Relaxed surfaces of Ta3Nb2C5 (I4/mmm)

Miller indices refer to the conventional cell with roughly a = 3.2 Å, c = 22.4 Å. A slab's termination, or an adsorbate's site, needn't be the most stable one. Unless it was free, the lattice is the bulk crystal's, which may come from another functional.

A (110) slab (20 C, 8 Nb and 12 Ta atoms), relaxed in RPBE:
40
Lattice="4.5 0 0 -2.25 11.2393 0 0 0 21.6499" pbc="T T F"
C 2.25 0 7.399
C 0 2.233 7.407
C 2.25 4.481 7.398
C 0 6.758 7.398
C 2.25 9.006 7.407
Ta 0 0 7.599
Ta 2.249 2.251 7.599
Nb 0 4.498 7.59
Nb 2.25 6.742 7.59
Ta 0.001 8.989 7.599
C 0 4.485 9.647
C 2.25 6.754 9.647
C 0 0 9.658
C 2.25 2.246 9.659
C 0 8.994 9.659
Ta 2.25 0 9.776
Ta -0.001 2.256 9.771
Nb 2.25 4.512 9.77
Nb 0 6.728 9.77
Ta 2.251 8.984 9.771
Ta 0 0 11.874
Ta 2.249 2.256 11.879
Nb 0 4.512 11.88
Nb 2.25 6.728 11.88
Ta 0.001 8.984 11.879
C 2.25 0 11.992
C 0 2.246 11.991
C 2.25 4.485 12.003
C 0 6.754 12.003
C 2.25 8.994 11.991
Ta 2.25 0 14.051
Ta -0.001 2.251 14.051
Nb 2.25 4.498 14.06
Nb 0 6.742 14.06
Ta 2.251 8.989 14.051
C 2.25 2.233 14.243
C 0 9.006 14.243
C 0 0 14.251
C 0 4.481 14.252
C 2.25 6.758 14.252

A (110) slab with H added as an adsorbate (40 C, 1 H, 16 Nb and 24 Ta atoms), relaxed in RPBE with the first 40 atoms held:
81
Lattice="8.9999 0 0 -2.25 11.2393 0 0 0 21.6499" pbc="T T F"
C 2.25 0 6.149
C 6.75 0 6.149
C 2.25 4.481 6.148
C 6.75 4.481 6.148
C 0 6.758 6.148
C 4.5 6.758 6.148
C 0 2.233 6.157
C 4.5 2.233 6.157
C 2.25 9.006 6.157
C 6.75 9.006 6.157
Ta 0 0 6.349
Ta 4.5 0 6.349
Ta 2.249 2.251 6.349
Ta 6.749 2.251 6.349
Nb 0 4.498 6.34
Nb 4.5 4.498 6.34
Nb 2.25 6.742 6.34
Nb 6.75 6.742 6.34
Ta 0.001 8.989 6.349
Ta 4.501 8.989 6.349
C 0 0 8.408
C 4.5 0 8.408
C 2.25 2.246 8.409
C 6.75 2.246 8.409
C 0 4.485 8.397
C 4.5 4.485 8.397
C 2.25 6.754 8.397
C 6.75 6.754 8.397
C 0 8.994 8.409
C 4.5 8.994 8.409
Ta 2.25 0 8.526
Ta 6.75 0 8.526
Ta -0.001 2.256 8.521
Ta 4.499 2.256 8.521
Nb 2.25 4.512 8.52
Nb 6.75 4.512 8.52
Nb 0 6.728 8.52
Nb 4.5 6.728 8.52
Ta 2.251 8.984 8.521
Ta 6.751 8.984 8.521
Ta 4.565 0 10.64
Ta 8.934 -0.001 10.64
Ta 6.746 2.201 10.646
Ta 2.254 2.265 10.626
Nb 0.009 4.525 10.626
Nb 4.491 4.508 10.622
Nb 2.24 6.715 10.627
Nb 6.759 6.731 10.622
Ta -0.004 8.974 10.626
Ta 4.504 9.039 10.647
C 2.25 0 10.735
C 6.75 0 10.736
C 0.003 2.247 10.749
C 2.247 8.993 10.749
C 4.497 2.245 10.752
C 2.251 4.482 10.761
C 6.749 4.475 10.752
C -0.002 6.757 10.76
C 4.501 6.765 10.751
C 6.753 8.995 10.752
Ta 2.25 0 12.786
Ta 0.007 2.258 12.807
Ta 4.494 2.257 12.812
Nb 2.252 4.503 12.817
Nb 6.748 4.498 12.801
Nb -0.003 6.737 12.818
Nb 4.502 6.743 12.8
Ta 2.243 8.981 12.807
Ta 6.757 8.983 12.812
C 0.012 0.001 12.984
C 4.489 -0.001 12.985
Ta 6.75 -0.001 13.003
C 2.249 2.233 12.994
C 6.75 2.247 12.977
C -0.002 4.483 13.004
C 4.501 4.482 13.003
C 2.251 6.757 13.003
C 6.748 6.758 13.002
C 0.001 9.007 12.994
C 4.5 8.992 12.975
H 4.502 11.234 14.831

A (110) slab with H added as an adsorbate (40 C, 1 H, 16 Nb and 24 Ta atoms), relaxed in RPBE with the first 40 atoms held:
81
Lattice="8.9999 0 0 -2.25 11.2393 0 0 0 21.6499" pbc="T T F"
C 2.25 0 6.149
C 6.75 0 6.149
C 2.25 4.481 6.148
C 6.75 4.481 6.148
C 0 6.758 6.148
C 4.5 6.758 6.148
C 0 2.233 6.157
C 4.5 2.233 6.157
C 2.25 9.006 6.157
C 6.75 9.006 6.157
Ta 0 0 6.349
Ta 4.5 0 6.349
Ta 2.249 2.251 6.349
Ta 6.749 2.251 6.349
Nb 0 4.498 6.34
Nb 4.5 4.498 6.34
Nb 2.25 6.742 6.34
Nb 6.75 6.742 6.34
Ta 0.001 8.989 6.349
Ta 4.501 8.989 6.349
C 0 0 8.408
C 4.5 0 8.408
C 2.25 2.246 8.409
C 6.75 2.246 8.409
C 0 4.485 8.397
C 4.5 4.485 8.397
C 2.25 6.754 8.397
C 6.75 6.754 8.397
C 0 8.994 8.409
C 4.5 8.994 8.409
Ta 2.25 0 8.526
Ta 6.75 0 8.526
Ta -0.001 2.256 8.521
Ta 4.499 2.256 8.521
Nb 2.25 4.512 8.52
Nb 6.75 4.512 8.52
Nb 0 6.728 8.52
Nb 4.5 6.728 8.52
Ta 2.251 8.984 8.521
Ta 6.751 8.984 8.521
Ta 4.512 0.007 10.624
Ta 6.739 2.249 10.63
Ta 2.26 2.265 10.624
Nb 4.501 4.503 10.624
Nb 0 4.568 10.641
Nb 2.196 6.728 10.643
Nb 6.804 6.725 10.643
Ta -0.001 8.927 10.643
Ta 4.5 8.991 10.627
Ta 6.738 11.232 10.62
C 6.753 -0.001 10.749
C 4.496 2.247 10.749
C 0.004 2.255 10.741
C 0 6.755 10.727
C 2.249 8.994 10.749
C -0.003 11.23 10.741
C 2.25 4.488 10.764
C 6.751 4.483 10.761
C 4.5 6.755 10.75
C 6.751 8.99 10.752
Ta 6.753 0.001 12.809
Ta 4.498 2.25 12.809
Ta 0.004 2.253 12.794
Nb 2.259 4.495 12.82
Nb 6.742 4.494 12.817
Nb 4.499 6.739 12.796
Ta 2.254 8.991 12.808
Ta 6.745 8.989 12.812
Ta -0.003 11.237 12.794
C 0.001 -0.001 12.999
C 4.499 0.002 13.003
C 2.249 2.233 12.989
C 6.752 2.231 12.992
C -0.001 4.471 12.992
C 4.501 4.482 13.006
Nb 0 6.737 12.985
C 2.26 6.759 12.99
C 6.741 6.757 12.991
C 0.001 9.017 12.976
C 4.5 9.004 12.994
H 0 6.746 14.826

A (001) slab (5 C, 2 Nb and 3 Ta atoms), relaxed in RPBE with the first 2 atoms held:
10
Lattice="3.182 0 0 0 3.182 0 0 0 23.8993" pbc="T T F"
Nb 1.591 1.591 11.941
C 0 0 11.963
C 0 0 7.374
Ta 1.591 1.591 7.585
Nb 0 0 9.727
C 1.591 1.591 9.682
Ta 0 0 14.185
C 1.591 1.591 14.213
Ta 1.591 1.591 16.325
C 0 0 16.523

A (001) slab with H added as an adsorbate (20 C, 1 H, 8 Nb and 12 Ta atoms), relaxed in RPBE with the first 24 atoms held:
41
Lattice="6.3639 0 0 0 6.3639 0 0 0 23.8993" pbc="T T F"
C 0 0 6.124
C 3.182 0 6.124
C 0 3.182 6.124
C 3.182 3.182 6.124
Ta 1.591 1.591 6.335
Ta 4.773 1.591 6.335
Ta 1.591 4.773 6.335
Ta 4.773 4.773 6.335
C 1.591 1.591 8.432
C 4.773 1.591 8.432
C 1.591 4.773 8.432
C 4.773 4.773 8.432
Nb 0 0 8.477
Nb 3.182 0 8.477
Nb 0 3.182 8.477
Nb 3.182 3.182 8.477
C 0 0 10.713
C 3.182 0 10.713
Nb 1.591 1.591 10.691
Nb 4.773 1.591 10.691
C 0 3.182 10.713
C 3.182 3.182 10.713
Nb 1.591 4.773 10.691
Nb 4.773 4.773 10.691
Ta 0.033 0.033 12.94
Ta 3.148 0.033 12.94
Ta 0.033 3.148 12.94
Ta 3.148 3.148 12.94
C 1.591 1.591 12.95
C 4.773 1.591 12.974
C 1.591 4.773 12.974
C 4.773 4.773 12.969
Ta 4.773 1.591 15.089
Ta 1.591 4.773 15.089
Ta 4.773 4.773 15.057
Ta 1.591 1.591 15.264
C 3.195 3.195 15.263
C 6.351 3.195 15.263
C 3.195 6.351 15.263
C 6.351 6.351 15.263
H 1.591 1.591 17.083

A (001) slab with H added as an adsorbate (20 C, 1 H, 8 Nb and 12 Ta atoms), relaxed in RPBE with the first 24 atoms held:
41
Lattice="6.3639 0 0 0 6.3639 0 0 0 23.8993" pbc="T T F"
C 0 0 6.126
C 3.182 0 6.126
C 0 3.182 6.126
C 3.182 3.182 6.126
Ta 1.591 1.591 6.324
Ta 4.773 1.591 6.324
Ta 1.591 4.773 6.324
Ta 4.773 4.773 6.324
C 1.591 1.591 8.436
C 4.773 1.591 8.436
C 1.591 4.773 8.436
C 4.773 4.773 8.436
Ta 0 0 8.464
Ta 3.182 0 8.464
Ta 0 3.182 8.464
Ta 3.182 3.182 8.464
C 0 0 10.686
C 3.182 0 10.686
Nb 1.591 1.591 10.708
Nb 4.773 1.591 10.708
C 0 3.182 10.686
C 3.182 3.182 10.686
Nb 1.591 4.773 10.708
Nb 4.773 4.773 10.708
Nb 0.064 0.064 12.924
Nb 3.118 0.064 12.924
Nb 0.064 3.118 12.924
Nb 3.118 3.118 12.924
C 1.591 1.591 12.959
C 4.773 1.591 12.973
C 1.591 4.773 12.973
C 4.773 4.773 12.967
Ta 4.773 4.773 15.029
Ta 4.773 1.591 15.069
Ta 1.591 4.773 15.069
Ta 1.591 1.591 15.247
C 3.196 3.196 15.25
C 6.349 3.196 15.25
C 3.196 6.349 15.25
C 6.349 6.349 15.25
H 1.591 1.591 17.067

A (001) slab with H added as an adsorbate (20 C, 1 H, 8 Nb and 12 Ta atoms), relaxed in RPBE with the first 24 atoms held:
41
Lattice="6.3639 0 0 0 6.3639 0 0 0 23.8993" pbc="T T F"
C 0 0 6.126
C 3.182 0 6.126
C 0 3.182 6.126
C 3.182 3.182 6.126
Ta 1.591 1.591 6.324
Ta 4.773 1.591 6.324
Ta 1.591 4.773 6.324
Ta 4.773 4.773 6.324
C 1.591 1.591 8.436
C 4.773 1.591 8.436
C 1.591 4.773 8.436
C 4.773 4.773 8.436
Ta 0 0 8.464
Ta 3.182 0 8.464
Ta 0 3.182 8.464
Ta 3.182 3.182 8.464
C 0 0 10.686
C 3.182 0 10.686
Nb 1.591 1.591 10.708
Nb 4.773 1.591 10.708
C 0 3.182 10.686
C 3.182 3.182 10.686
Nb 1.591 4.773 10.708
Nb 4.773 4.773 10.708
Nb 0 0 12.866
Nb 3.182 0 12.911
Nb 0 3.182 12.911
Nb 3.182 3.182 12.928
C 1.591 1.591 12.96
C 4.773 1.591 12.96
C 1.591 4.773 12.96
C 4.773 4.773 12.96
Ta 1.614 1.614 15.052
Ta 4.75 1.614 15.052
Ta 1.614 4.75 15.052
Ta 4.75 4.75 15.052
C 3.182 0 15.269
C 0 3.182 15.269
C 3.182 3.182 15.286
C 0 0 15.592
H 0 0 16.713
